Relaxed structures from a DFT study of interstitial As in Ge4Se3S (P-1)

They can include metastable forms and reference structures, such as a clean host or a free molecule. Learned potentials proposed many of the starting structures, and made any amorphous part.

A periodic cell (AsGe32S8Se24, charge +1), relaxed in r2SCAN+rVV10:
65
Lattice="-11.7588 0.0165 -0.0215 3.5389 -2.9523 -10.8487 -3.7098 -11.5476 0.0072" pbc="T T T"
As -9.247 -12.597 -10.126
Ge -1.101 -7.663 -9.621
Ge -11.654 -13.356 -9.545
Ge -6.879 -7.734 -9.546
Ge 1.264 -4.66 -9.516
Ge -5.553 -13.563 -9.401
Ge -3.477 -10.597 -9.443
Ge -4.532 -4.896 -9.38
Se -2.742 -13.709 -9.262
Se -5.985 -11.014 -9.265
Se -9.407 -8.13 -9.255
Se -3.593 -8.041 -9.286
Se -1.224 -5.138 -9.261
Se -0.281 -10.851 -9.164
Se -7.052 -5.188 -9.231
Ge -9.652 -10.532 -8.924
Se -4.382 -2.421 -8.588
Se -0.693 -7.928 -7.084
S -9.996 -5.076 -7.149
S -3.143 -10.911 -7.041
Se -6.5 -8.061 -7.049
S -4.051 -5.249 -7.034
Se -7.668 -2.19 -7.04
Se -1.682 -2.275 -6.9
S -8.891 -10.89 -6.815
Ge -6.39 -10.583 -6.77
Ge -3.975 -7.652 -6.774
Ge -2.902 -13.363 -6.741
Ge -9.958 -7.459 -6.686
Ge -1.653 -4.845 -6.735
Ge -7.619 -4.736 -6.748
Ge -0.813 -10.44 -6.552
Ge -5.325 -1.725 -6.125
Ge -10.199 -9.65 -4.258
Ge -2.04 -6.867 -4.275
Ge -4.426 -9.778 -4.247
S -2.006 -9.331 -4.195
Ge -7.887 -6.907 -4.172
Ge 0.431 -3.917 -4.156
Ge -9.049 -1.119 -4.169
Ge -5.418 -3.974 -4.119
Ge -3.099 -1.178 -4.107
Se -5.376 -6.496 -3.861
Se -11.274 -6.448 -3.942
S -8.936 -3.529 -3.856
Se -4.307 -12.297 -3.831
Se -10.242 -12.202 -3.817
S -7.819 -9.318 -3.837
S -3.047 -3.59 -3.793
Ge -13.275 -9.614 -1.862
Se -10.742 -9.332 -1.834
Se -4.827 -9.392 -1.711
Se -2.436 -6.509 -1.722
Se -8.365 -6.411 -1.689
Se -11.828 -3.58 -1.67
Se -5.976 -3.559 -1.658
Se -9.434 -0.611 -1.667
Se -3.559 -0.673 -1.628
Ge -7.358 -9.671 -1.467
Ge -8.509 -3.879 -1.493
Ge -4.92 -6.873 -1.359
Ge -10.859 -6.814 -1.434
Ge -2.578 -3.973 -1.432
Ge -6.046 -1.045 -1.28
Ge -0.185 -1.049 -1.305

A periodic cell (AsGe32S8Se24, charge +1), relaxed in r2SCAN+rVV10:
65
Lattice="-11.7588 0.0165 -0.0215 3.5389 -2.9523 -10.8487 -3.7098 -11.5476 0.0072" pbc="T T T"
Ge -4.802 -4.76 -10.332
Ge -11.765 -13.406 -9.591
Ge -7.003 -7.657 -9.584
Ge -5.845 -13.482 -9.529
Ge -3.506 -10.542 -9.495
Ge -1.093 -7.697 -9.545
Se -7.323 -5.108 -9.495
Ge 1.316 -4.827 -9.518
Ge -9.324 -10.612 -9.389
Se -2.495 -13.826 -9.291
Se -1.248 -5.165 -9.294
Se -8.354 -13.839 -9.184
Se -6.008 -10.939 -9.21
Se -0.1 -10.909 -9.227
Se -9.47 -8.064 -9.245
Se -3.601 -7.992 -9.235
As -4.953 -4.49 -7.852
S -10.043 -5.131 -7.159
S -3.015 -10.93 -7.116
Se -6.485 -7.911 -7.06
S -8.925 -10.787 -6.995
Se -0.674 -7.986 -7.027
Se -1.684 -2.293 -7.05
Se -7.713 -2.174 -7.043
Ge -2.91 -13.335 -6.798
Ge -0.648 -10.529 -6.754
Ge -9.914 -7.506 -6.755
Ge -1.167 -4.808 -6.794
Ge -7.494 -4.681 -6.84
Ge -6.527 -10.467 -6.712
Ge -3.912 -7.824 -6.72
S -3.507 -5.435 -6.415
Ge -9.01 -13.151 -6.326
Ge -9.036 -1.241 -4.378
Ge -10.263 -9.677 -4.192
Ge -7.907 -6.923 -4.174
Ge 0.403 -4.031 -4.167
Ge -4.401 -9.736 -4.129
Ge -2.053 -6.951 -4.052
Ge -5.358 -4.039 -4.145
Ge -3.136 -1.191 -4.1
Se -10.236 -12.274 -3.964
Se -4.362 -12.296 -3.883
S -8.952 -3.614 -3.899
S -2.008 -9.369 -3.796
S -7.874 -9.334 -3.84
Se -11.281 -6.539 -3.824
Se -5.39 -6.546 -3.78
S -3.03 -3.57 -3.683
Se -9.505 -0.668 -1.835
Se -10.785 -9.395 -1.673
Se -8.358 -6.474 -1.654
Se -11.835 -3.601 -1.701
Se -5.993 -3.592 -1.705
Se -4.922 -9.378 -1.63
Se -2.468 -6.497 -1.572
Se -3.6 -0.656 -1.647
Ge -13.313 -9.702 -1.469
Ge -8.506 -3.951 -1.538
Ge -7.453 -9.66 -1.446
Ge -6.078 -1.08 -1.435
Ge -0.227 -1.089 -1.397
Ge -10.851 -6.864 -1.314
Ge -4.977 -6.858 -1.271
Ge -2.569 -3.965 -1.315

A periodic cell (AsGe32S8Se24, charge +1, atomic moments summing to 1.2 μB), relaxed in r2SCAN+rVV10:
65
Lattice="-11.7588 0.0165 -0.0215 3.5389 -2.9523 -10.8487 -3.7098 -11.5476 0.0072" pbc="T T T"
As -9.4 -12.929 -10.15
Ge -1.107 -7.68 -9.581
Ge -7.051 -7.592 -9.566
Ge -3.475 -10.609 -9.457
Ge -5.606 -13.505 -9.391
Ge -11.817 -13.295 -9.387
Ge 1.355 -4.769 -9.441
Se -2.684 -13.747 -9.277
Ge -9.409 -10.485 -9.273
Se -3.613 -8.065 -9.277
Se -9.552 -7.792 -9.252
Se -1.166 -5.14 -9.262
Ge -4.47 -4.971 -9.346
Se -5.992 -10.992 -9.235
Se -0.177 -10.799 -9.181
Se -7.01 -5.068 -9.202
Se -4.345 -2.526 -8.604
S -3.071 -10.911 -7.06
Se -6.557 -8.02 -7.07
Se -0.715 -7.911 -7.054
S -9.986 -5.001 -7.066
S -8.91 -10.872 -6.963
S -4.003 -5.306 -7.012
Se -7.661 -2.159 -6.959
Se -1.649 -2.274 -6.905
Ge -4.014 -7.709 -6.775
Ge -9.948 -7.428 -6.753
Ge -2.873 -13.336 -6.746
Ge -6.488 -10.539 -6.747
Ge -1.61 -4.866 -6.738
Ge -7.59 -4.711 -6.708
Ge -0.72 -10.436 -6.641
Ge -8.999 -13.158 -6.098
Ge -10.206 -9.664 -4.251
Ge -9.032 -1.195 -4.27
Ge -4.439 -9.754 -4.244
Ge -7.903 -6.906 -4.172
Ge -2.04 -6.866 -4.226
Ge 0.427 -3.944 -4.154
S -2.015 -9.331 -4.144
Ge -5.408 -3.975 -4.123
Ge -3.096 -1.203 -4.1
Se -11.283 -6.458 -3.891
Se -5.388 -6.493 -3.851
S -8.932 -3.589 -3.862
Se -4.321 -12.285 -3.84
Se -10.228 -12.211 -3.832
S -7.835 -9.327 -3.847
S -3.04 -3.607 -3.777
Ge -13.273 -9.696 -1.855
Se -10.773 -9.345 -1.78
Se -9.419 -0.67 -1.788
Se -4.853 -9.377 -1.702
Se -2.454 -6.514 -1.684
Se -8.385 -6.428 -1.675
Se -11.823 -3.567 -1.662
Se -5.977 -3.574 -1.66
Se -3.557 -0.676 -1.638
Ge -7.378 -9.675 -1.476
Ge -8.515 -3.895 -1.484
Ge -10.88 -6.814 -1.38
Ge -2.576 -3.976 -1.396
Ge -4.948 -6.866 -1.34
Ge -6.031 -1.075 -1.28
Ge -0.161 -1.052 -1.331

A periodic cell (AsGe32S8Se24, charge +1), relaxed in r2SCAN+rVV10:
65
Lattice="-11.7588 0.0165 -0.0215 3.5389 -2.9523 -10.8487 -3.7098 -11.5476 0.0072" pbc="T T T"
Ge -3.702 -10.313 -10.338
Ge -5.891 -13.324 -9.641
Ge -7.085 -7.576 -9.552
Ge -11.753 -13.449 -9.537
Ge -9.349 -10.58 -9.486
Ge -1.104 -7.689 -9.463
Ge 1.316 -4.776 -9.463
Ge -4.583 -4.684 -9.543
Se -6.041 -10.813 -9.353
Se -8.403 -13.665 -9.341
Se -0.095 -10.941 -9.263
Se -9.562 -7.999 -9.28
Se -7.122 -5.066 -9.281
Se -2.489 -13.796 -9.238
Se -3.648 -8.048 -9.179
Se -1.2 -5.152 -9.247
S -4.193 -4.758 -7.196
S -8.993 -10.889 -7.12
S -10 -5.107 -7.096
Se -1.729 -2.04 -7.109
S -2.693 -10.975 -7.029
Se -0.66 -8.045 -6.967
Se -6.687 -7.925 -6.991
Se -7.625 -2.224 -7.031
As -4.183 -9.081 -6.908
Ge -8.816 -13.303 -6.797
Ge -12.129 -10.586 -6.761
Ge -6.561 -10.476 -6.785
Ge -9.919 -7.502 -6.818
Ge -7.596 -4.752 -6.796
Ge -1.8 -4.557 -6.822
Ge -2.925 -13.354 -6.733
Ge -3.416 -6.739 -5.852
Ge -7.834 -7.183 -4.707
Ge -10.228 -9.832 -4.221
Ge -11.334 -4.036 -4.161
Ge -5.474 -3.911 -4.161
Ge -8.993 -1.242 -4.157
Ge -3.103 -1.167 -4.192
Ge -4.162 -9.863 -4.081
S -7.795 -9.487 -3.971
Se -5.296 -6.526 -4.005
Se -10.179 -12.354 -3.854
Se -4.258 -12.352 -3.842
Ge -1.822 -7.136 -3.784
Se -11.163 -6.577 -3.783
S -8.958 -3.657 -3.805
S -3.085 -3.588 -3.828
S -1.804 -9.513 -3.651
Se -10.644 -9.466 -1.664
Se -4.85 -9.394 -1.687
Se -8.302 -6.499 -1.713
Se -11.886 -3.624 -1.666
Se -3.544 -0.695 -1.679
Ge -7.382 -9.714 -1.577
Se -5.982 -3.653 -1.647
Se -9.392 -0.808 -1.629
Se -2.496 -6.445 -1.463
Ge -4.957 -6.881 -1.448
Ge -8.51 -3.956 -1.43
Ge -2.653 -3.872 -1.439
Ge -13.141 -9.845 -1.262
Ge -6.04 -1.101 -1.341
Ge -0.15 -1.121 -1.305
Ge -10.758 -6.963 -1.208

A periodic cell (AsGe72S18Se54, atomic moments summing to 0.7 μB), relaxed in r2SCAN+rVV10:
145
Lattice="7.2487 8.5952 -10.8559 7.1351 8.7137 10.8612 10.3895 -8.62 10.8881" pbc="T T T"
S 5.526 6.392 -7.023
Se 7.907 9.316 -7.006
Ge 7.905 6.766 -6.704
Ge 7.56 4.639 -4.112
Ge 10.019 7.61 -4.101
Ge 12.33 10.432 -4.082
Se 10.079 5.054 -3.833
S 12.402 8 -3.779
Se 4.699 2.193 -1.653
Se 10.598 2.17 -1.633
Se 7.11 5.096 -1.63
Se 12.997 5.089 -1.626
Se 9.503 7.94 -1.606
Se 11.918 10.851 -1.583
Ge 2.175 1.864 -1.452
Ge 8.077 1.844 -1.421
Ge 13.951 1.855 -1.382
Ge 4.605 4.724 -1.363
Ge 6.972 7.633 -1.417
Ge 12.851 7.628 -1.417
Ge 10.493 4.709 -1.343
Ge 11.783 13.394 -1.326
Ge 9.412 10.467 -1.249
Ge 6.182 0.98 1.361
Ge 17.837 1.033 1.392
Ge 11.944 1.063 1.37
Ge 8.664 3.899 1.418
Ge 14.35 3.91 1.438
Ge 10.889 6.849 1.384
Ge 16.74 6.824 1.403
Ge 15.653 12.584 1.381
Ge 13.301 9.695 1.468
Se 3.653 0.561 1.57
Se 6.145 3.543 1.575
Se 11.817 3.602 1.629
Se 8.392 6.437 1.639
Se 14.234 6.461 1.634
Se 9.445 0.673 1.662
Se 15.34 0.678 1.682
Se 17.713 3.585 1.653
Se 10.771 9.378 1.685
Se 16.644 9.36 1.658
Se 13.15 12.232 1.663
Se 15.591 15.115 1.672
As 3.387 3.29 3.219
S 4.148 -2.252 3.819
S 8.997 3.547 3.802
S 14.682 3.569 3.778
S 7.858 9.321 3.827
S 13.746 9.324 3.83
S 10.028 -2.219 3.856
Se 6.492 0.727 3.874
Se 12.339 0.731 3.88
Se 5.403 6.464 3.851
Se 11.29 6.489 3.879
Se 17.125 6.483 3.917
Se 16.086 12.241 3.872
Se 10.182 12.272 3.895
Ge 5.7 3.94 4.035
Ge 3.214 0.881 4.054
Ge 11.383 3.929 4.134
Ge 17.214 3.918 4.121
Ge 7.931 6.904 4.122
Ge 13.815 6.893 4.134
Ge 6.514 -1.84 4.171
Ge 12.407 -1.82 4.215
Ge 9.029 1.135 4.158
Ge 14.846 1.191 4.155
Ge 10.241 9.721 4.17
Ge 16.134 9.695 4.151
Ge 12.709 12.675 4.155
S 19.697 4.368 4.587
Ge 6.181 -3.975 6.745
Ge 12.078 -3.974 6.7
Ge 8.66 -0.986 6.742
Ge 12.389 10.546 6.733
Ge 14.545 -0.985 6.769
Ge 10.995 1.829 6.755
Ge 16.866 1.84 6.831
Ge 7.572 4.788 6.759
Ge 13.511 4.767 6.768
Ge 15.825 7.54 6.78
Ge 9.905 7.588 6.761
Ge 21.634 7.557 6.84
Ge 18.285 10.486 6.754
Se 14.589 -3.552 7.034
Se 8.701 -3.547 7.027
Se 7.617 2.237 7.035
Se 12.434 7.996 7.031
S 11.045 -0.596 7.076
S 16.924 -0.597 7.107
Se 13.525 2.218 7.055
Ge 19.275 4.8 7.115
S 9.961 5.162 7.075
Se 18.348 7.927 7.068
S 14.765 10.926 7.079
S 20.655 10.904 7.103
Se 19.377 2.238 7.168
S 15.89 5.132 7.158
S 21.684 5.138 7.229
Se 9.227 -6.417 9.245
Se 11.593 -3.486 9.193
Se 8.133 -0.645 9.224
Se 10.544 2.259 9.243
Se 7.056 5.129 9.25
Se 12.926 5.117 9.237
Se 9.47 8.031 9.247
Se 14 -0.661 9.254
Se 16.411 2.247 9.323
Se 15.356 8.019 9.263
Se 21.226 8.027 9.326
Ge 11.461 -0.949 9.441
Ge 10.395 4.801 9.44
Ge 9.093 -3.877 9.521
Ge 8.041 1.89 9.53
Ge 12.848 7.649 9.524
Ge 6.96 7.665 9.524
Ge 13.905 1.873 9.564
Ge 16.249 4.783 9.561
Se 18.786 5.129 9.617
Ge 18.711 7.682 9.608
Ge 12.881 -4.585 11.79
Ge 15.374 -1.767 12.247
Ge 14.288 4.008 12.236
Ge 11.93 1.122 12.333
Ge 20.143 4.005 12.269
Ge 10.88 6.745 12.306
Ge 17.788 1.072 12.359
Se 11.767 3.668 12.449
Ge 16.734 6.845 12.35
Ge 22.61 6.847 12.368
Se 12.851 -2.128 12.464
Se 14.201 6.541 12.545
Se 15.258 0.756 12.572
Se 17.644 3.606 12.587
Se 20.081 6.542 12.609
S 12.29 0.904 14.684
Se 14.68 3.685 14.746
Ge 12.425 -1.753 14.953
Ge 14.643 1.144 15.049
Ge 11.378 4.006 14.96
Ge 17.205 4.068 15.058
Ge 16.874 1.928 17.62
Se 16.922 -0.625 17.918
S 19.263 2.321 17.932

A periodic cell (AsGe72S18Se54, charge -1), relaxed in r2SCAN+rVV10:
145
Lattice="7.2487 8.5952 -10.8559 7.1351 8.7137 10.8612 10.3895 -8.62 10.8881" pbc="T T T"
S 5.541 6.389 -7.032
Se 7.907 9.293 -7.013
Ge 7.93 6.748 -6.73
Ge 7.563 4.624 -4.121
Ge 10.009 7.607 -4.109
Ge 12.323 10.422 -4.1
Se 10.082 5.045 -3.86
S 12.396 7.988 -3.794
Se 4.696 2.178 -1.659
Se 10.59 2.158 -1.636
Se 7.119 5.069 -1.634
Se 12.992 5.073 -1.643
Se 9.496 7.925 -1.604
Se 11.92 10.838 -1.592
Ge 2.172 1.852 -1.462
Ge 8.072 1.827 -1.432
Ge 13.949 1.844 -1.391
Ge 4.603 4.707 -1.379
Ge 10.481 4.699 -1.364
Ge 6.966 7.607 -1.42
Ge 12.845 7.613 -1.43
Ge 9.409 10.452 -1.254
Ge 11.788 13.384 -1.326
Ge 6.188 0.96 1.335
Ge 11.947 1.05 1.353
Ge 17.84 1.037 1.393
Ge 8.662 3.876 1.401
Ge 14.35 3.892 1.432
Ge 10.885 6.829 1.373
Ge 16.748 6.799 1.396
Ge 15.655 12.566 1.371
Se 3.66 0.532 1.543
Se 6.157 3.519 1.54
Ge 13.307 9.668 1.464
Se 9.444 0.655 1.637
Se 11.817 3.588 1.576
Se 8.39 6.421 1.634
Se 14.229 6.45 1.61
Se 16.643 9.34 1.623
Se 15.587 15.096 1.64
Se 15.335 0.678 1.681
Se 17.725 3.572 1.66
Se 10.777 9.356 1.674
Se 13.149 12.211 1.666
As 3.42 3.268 3.219
S 4.167 -2.272 3.767
S 10.028 -2.23 3.84
S 9.011 3.526 3.78
S 14.613 3.593 3.769
Se 5.414 6.43 3.839
S 7.849 9.3 3.833
S 13.755 9.298 3.821
Se 6.485 0.7 3.851
Se 12.327 0.716 3.868
Se 11.303 6.456 3.861
Se 17.115 6.496 3.9
Se 10.188 12.248 3.883
Se 16.098 12.217 3.859
Ge 3.217 0.882 4.019
Ge 5.722 3.887 4.02
Ge 6.519 -1.863 4.14
Ge 9.025 1.12 4.128
Ge 11.412 3.894 4.087
Ge 7.926 6.874 4.121
Ge 13.83 6.862 4.107
Ge 16.154 9.666 4.117
Ge 12.407 -1.828 4.201
Ge 14.829 1.241 4.151
Ge 17.25 3.92 4.17
Ge 10.234 9.694 4.159
Ge 12.712 12.672 4.154
S 19.738 4.363 4.603
Ge 6.177 -3.989 6.724
Ge 12.078 -3.995 6.685
Ge 8.649 -1.002 6.728
Ge 14.547 -1 6.749
Ge 10.997 1.807 6.726
Ge 13.512 4.748 6.745
Ge 15.838 7.515 6.746
Ge 9.911 7.56 6.728
Ge 12.38 10.528 6.721
Ge 18.268 10.483 6.739
Ge 16.865 1.809 6.823
Ge 7.559 4.779 6.75
Ge 21.641 7.539 6.822
Se 8.696 -3.561 7.013
Se 14.59 -3.563 7.012
Se 7.611 2.226 7.012
Se 13.529 2.198 7.04
Se 12.436 7.979 7.017
S 11.039 -0.617 7.061
S 16.929 -0.633 7.101
Ge 19.287 4.771 7.097
S 9.958 5.139 7.055
S 15.899 5.102 7.131
Se 18.353 7.927 7.068
S 14.759 10.91 7.066
S 20.645 10.893 7.088
Se 19.383 2.206 7.164
S 21.697 5.124 7.23
Se 9.225 -6.427 9.246
Se 11.593 -3.503 9.177
Se 8.125 -0.655 9.215
Se 14.001 -0.682 9.24
Se 10.544 2.244 9.213
Se 12.934 5.101 9.22
Se 9.471 8.016 9.214
Se 15.364 7.999 9.234
Se 16.416 2.224 9.321
Se 7.061 5.118 9.255
Se 21.229 8.017 9.314
Ge 11.463 -0.967 9.433
Ge 10.399 4.787 9.421
Ge 9.094 -3.891 9.516
Ge 8.037 1.88 9.507
Ge 16.254 4.766 9.545
Ge 12.855 7.63 9.51
Ge 6.966 7.653 9.519
Ge 13.908 1.849 9.556
Se 18.786 5.12 9.617
Ge 18.716 7.669 9.609
Ge 12.896 -4.614 11.821
Ge 15.363 -1.793 12.245
Ge 14.287 3.991 12.213
Ge 11.931 1.116 12.327
Ge 20.144 3.997 12.257
Ge 10.892 6.717 12.253
Ge 16.737 6.825 12.33
Ge 17.774 1.047 12.367
Se 11.764 3.668 12.414
Ge 22.614 6.847 12.363
Se 12.848 -2.155 12.492
Se 14.206 6.523 12.509
Se 15.242 0.729 12.565
Se 17.641 3.588 12.586
Se 20.087 6.533 12.594
S 12.247 0.973 14.669
Se 14.679 3.681 14.73
Ge 11.393 3.973 14.924
Ge 12.441 -1.776 15.001
Ge 14.593 1.135 15.046
Ge 17.2 4.057 15.055
Ge 16.859 1.914 17.612
Se 16.929 -0.637 17.906
S 19.252 2.302 17.917

A periodic cell (AsGe72S18Se54, charge +1), relaxed in r2SCAN+rVV10:
145
Lattice="7.2487 8.5952 -10.8559 7.1351 8.7137 10.8612 10.3895 -8.62 10.8881" pbc="T T T"
S 5.468 6.451 -7.072
Ge 7.842 6.798 -6.707
Ge 10.095 9.82 -5.978
Ge 7.556 4.629 -4.139
Ge 13.429 4.6 -4.084
Ge 10.039 7.565 -4.044
Ge 12.364 10.386 -4.028
Se 10.085 5.038 -3.827
S 12.407 7.963 -3.728
Ge 2.162 1.942 -1.867
Se 4.702 2.168 -1.916
Se 10.559 2.167 -1.604
Se 7.086 5.065 -1.646
Se 12.991 5.054 -1.594
Se 9.466 7.931 -1.593
Se 11.895 10.85 -1.569
Ge 13.97 1.838 -1.386
Ge 8.029 1.859 -1.449
Ge 4.577 4.66 -1.424
Ge 6.919 7.605 -1.434
Ge 12.85 7.591 -1.356
Ge 11.737 13.415 -1.37
Ge 10.48 4.691 -1.308
Ge 9.415 10.442 -1.225
As 2.736 1.922 0.731
Ge 11.999 1.026 1.422
Ge 17.91 1.086 1.389
Ge 10.835 6.823 1.368
Ge 16.674 6.838 1.37
Ge 13.268 9.715 1.424
Ge 15.623 12.628 1.358
Ge 6.27 0.97 1.548
Ge 8.483 3.887 1.491
Ge 14.33 3.912 1.515
Se 10.745 9.362 1.636
Se 13.116 12.262 1.626
Se 9.418 0.68 1.671
Se 15.071 0.781 1.682
Se 5.948 3.505 1.713
Se 11.817 3.572 1.67
Se 8.318 6.438 1.653
Se 14.179 6.468 1.656
Se 16.599 9.372 1.662
Se 15.575 15.178 1.675
Se 17.525 3.625 1.783
Se 3.863 0.534 2.33
S 9.959 -2.235 3.825
S 7.804 9.324 3.771
S 13.704 9.338 3.801
S 4.18 -2.323 3.87
Se 18.169 0.737 3.924
S 8.916 3.528 3.86
S 14.657 3.598 3.914
Se 5.394 6.456 3.885
Se 11.237 6.5 3.872
Se 17.088 6.524 3.9
Se 16.034 12.27 3.864
Se 6.617 0.626 4.021
Se 12.255 0.717 3.952
S 3.001 3.624 4.134
Ge 7.923 6.917 4.143
Ge 13.761 6.919 4.148
Ge 10.192 9.747 4.129
Ge 12.672 12.733 4.107
Ge 6.598 -1.95 4.166
Ge 12.342 -1.841 4.166
Ge 9.117 1.09 4.179
Ge 14.781 1.129 4.155
Ge 5.499 3.934 4.194
Ge 11.296 3.946 4.159
Ge 19.609 6.895 4.211
Ge 16.078 9.719 4.159
Ge 18.571 12.573 4.164
Ge 16.991 3.985 4.318
Ge 12.45 10.509 6.523
Ge 12.023 -3.901 6.668
Ge 14.495 -0.994 6.748
Ge 9.895 7.569 6.735
Ge 8.644 -1.006 6.782
Ge 10.962 1.8 6.782
Ge 16.749 1.795 6.8
Ge 7.54 4.778 6.778
Ge 13.404 4.761 6.773
Ge 19.287 4.831 6.827
Ge 15.754 7.584 6.771
Ge 21.637 7.554 6.789
Ge 18.245 10.534 6.775
Se 8.702 -3.568 7.037
Se 14.559 -3.54 6.981
Se 12.426 7.962 6.992
S 14.808 10.917 7.02
S 11.024 -0.63 7.099
S 16.887 -0.621 7.092
Se 7.621 2.224 7.071
Se 13.482 2.209 7.081
Se 19.28 2.255 7.144
S 21.684 5.135 7.143
S 9.924 5.152 7.091
S 15.799 5.153 7.095
Se 18.287 7.981 7.053
S 20.635 10.892 7.104
Se 9.259 -6.449 9.232
Se 11.629 -3.569 9.212
Se 9.435 8.108 9.219
Se 8.12 -0.659 9.274
Se 13.992 -0.687 9.256
Se 16.385 2.237 9.291
Se 10.521 2.254 9.279
Se 12.89 5.14 9.262
Se 18.758 5.115 9.3
Se 7.011 5.155 9.256
Se 15.319 8.027 9.26
Se 21.215 8.008 9.276
Ge 9.132 -3.92 9.526
Ge 11.473 -1.027 9.451
Ge 10.369 4.802 9.459
Ge 16.225 4.788 9.471
Ge 6.914 7.709 9.512
Ge 12.801 7.687 9.516
Ge 13.88 1.844 9.581
Ge 8.017 1.879 9.58
Ge 18.694 7.659 9.565
Ge 14.255 3.959 12.213
Ge 20.119 4.011 12.212
Ge 15.444 -1.902 12.263
Ge 17.778 1.048 12.296
Ge 11.864 1.055 12.278
Ge 16.699 6.86 12.314
Ge 22.506 7.001 12.317
Ge 10.859 6.77 12.389
Se 12.885 -2.301 12.516
Se 15.254 0.644 12.5
Se 11.744 3.593 12.507
Se 17.609 3.597 12.511
Se 14.169 6.494 12.521
Se 20.001 6.535 12.531
Ge 12.676 -4.698 12.891
S 12.332 0.68 14.651
Se 14.654 3.592 14.715
Se 20.546 3.673 14.696
Ge 14.724 1.042 14.983
Ge 17.174 4.049 14.991
Ge 16.769 1.927 17.549
S 19.172 2.349 17.579
Se 16.909 -0.621 17.883

A periodic cell (AsGe72S18Se54, charge +3), relaxed in r2SCAN+rVV10:
145
Lattice="7.2487 8.5952 -10.8559 7.1351 8.7137 10.8612 10.3895 -8.62 10.8881" pbc="T T T"
As 9.997 7.558 -7.54
Ge 7.456 7.057 -5.967
Ge 10.058 10.103 -6.02
Ge 7.592 4.639 -4.089
Ge 12.37 10.353 -4.087
Ge 10.097 7.545 -4.036
Se 10.108 5.022 -3.804
S 12.455 7.949 -3.758
Se 4.704 2.164 -1.638
Se 10.593 2.151 -1.632
Se 13.033 5.047 -1.609
Se 7.129 5.072 -1.623
Se 9.52 7.929 -1.604
Se 11.933 10.848 -1.629
Ge 2.171 1.936 -1.465
Ge 13.951 1.822 -1.398
Ge 8.07 1.851 -1.439
Ge 7.004 7.584 -1.415
Ge 12.902 7.584 -1.376
Ge 11.771 13.408 -1.438
Ge 4.605 4.708 -1.34
Ge 10.529 4.676 -1.292
Ge 9.47 10.449 -1.265
Ge 11.912 1.065 1.334
Ge 10.863 6.818 1.339
Ge 16.719 6.847 1.336
Ge 6.17 0.979 1.397
Ge 17.773 1.084 1.413
Ge 8.482 3.889 1.44
Ge 14.363 3.925 1.428
Ge 13.315 9.716 1.433
Ge 15.746 12.522 1.393
Se 3.609 0.507 1.563
Se 9.393 0.69 1.614
Se 15.268 0.696 1.635
Se 11.835 3.595 1.63
Se 8.348 6.447 1.595
Se 14.21 6.471 1.611
Se 10.778 9.362 1.603
Se 16.633 9.386 1.636
Se 13.202 12.274 1.649
Se 15.744 15.118 1.573
Se 5.949 3.525 1.66
Se 17.712 3.616 1.658
S 10.021 -2.229 3.753
Se 12.312 0.704 3.838
S 8.925 3.552 3.803
S 14.792 3.566 3.807
Se 5.408 6.492 3.835
Se 11.281 6.475 3.845
Se 17.145 6.515 3.838
S 7.847 9.335 3.758
S 13.729 9.347 3.798
Se 10.193 12.249 3.84
S 15.754 -2.221 3.939
Se 6.468 0.651 3.88
Se 16.122 12.279 3.876
S 4.42 -2.437 3.979
Se 18.025 0.877 3.987
Ge 6.79 -1.871 4.076
Ge 12.398 -1.844 4.116
Ge 9.003 1.128 4.12
Ge 14.834 1.143 4.12
Ge 11.316 3.911 4.124
Ge 5.464 3.956 4.146
Ge 17.165 3.96 4.143
Ge 7.924 6.91 4.066
Ge 13.816 6.914 4.106
Ge 10.23 9.704 4.081
Ge 16.111 9.704 4.136
Ge 12.71 12.667 4.135
Ge 10.013 7.473 6.469
Ge 13.507 4.724 6.64
Ge 12.059 -3.991 6.743
Ge 14.395 -1.069 6.716
Ge 8.692 -1.038 6.737
Ge 11.006 1.74 6.694
Ge 16.759 1.88 6.68
Ge 7.548 4.768 6.699
Ge 19.353 4.898 6.728
Ge 15.839 7.552 6.689
Ge 18.296 10.521 6.742
Ge 12.361 10.574 6.719
Ge 6.224 -3.994 6.756
Se 12.482 7.986 6.914
Se 8.747 -3.581 7.029
Se 14.587 -3.593 7.043
S 16.844 -0.61 7.011
Se 7.608 2.207 6.984
Se 13.523 2.175 6.999
Se 19.312 2.291 7.05
S 9.981 5.087 6.954
S 15.882 5.125 7.038
Se 18.348 7.971 7.022
S 14.753 10.949 7.042
S 11.076 -0.671 7.069
S 21.736 5.157 7.083
S 20.671 10.891 7.088
Se 9.394 8.071 9.042
Se 12.976 5.074 9.125
Se 11.659 -3.567 9.249
Se 8.164 -0.662 9.229
Se 14.046 -0.692 9.219
Se 10.55 2.217 9.2
Se 16.446 2.223 9.193
Se 7.059 5.121 9.204
Se 18.831 5.092 9.225
Se 15.373 8.018 9.2
Se 9.234 -6.449 9.264
Ge 10.461 4.729 9.277
Se 21.255 7.995 9.256
Ge 16.303 4.772 9.417
Ge 12.902 7.602 9.363
Ge 9.146 -3.911 9.539
Ge 11.52 -1.024 9.451
Ge 13.939 1.843 9.508
Ge 8.034 1.866 9.503
Ge 6.874 7.645 9.47
Ge 18.741 7.627 9.539
Ge 10.636 7.019 11
Ge 15.382 -1.812 12.223
Ge 11.913 1.077 12.236
Ge 14.319 3.968 12.204
Ge 20.199 3.976 12.228
Ge 16.716 6.864 12.235
Ge 17.801 1.071 12.288
Ge 13.001 -4.745 12.377
Se 11.793 3.621 12.433
Se 14.195 6.513 12.435
Ge 22.646 6.872 12.381
Se 12.877 -2.196 12.485
Se 15.278 0.731 12.479
Se 17.678 3.614 12.474
Se 20.119 6.509 12.491
S 12.365 0.728 14.616
Se 14.7 3.643 14.703
S 13.425 -4.903 14.794
Ge 11.413 3.83 14.927
Ge 12.42 -1.693 14.969
Ge 14.75 1.087 14.969
Ge 17.229 4.066 14.959
Ge 14.426 -1.006 17.609
Ge 16.867 1.943 17.627
Se 16.948 -0.614 17.872
S 19.263 2.301 17.931
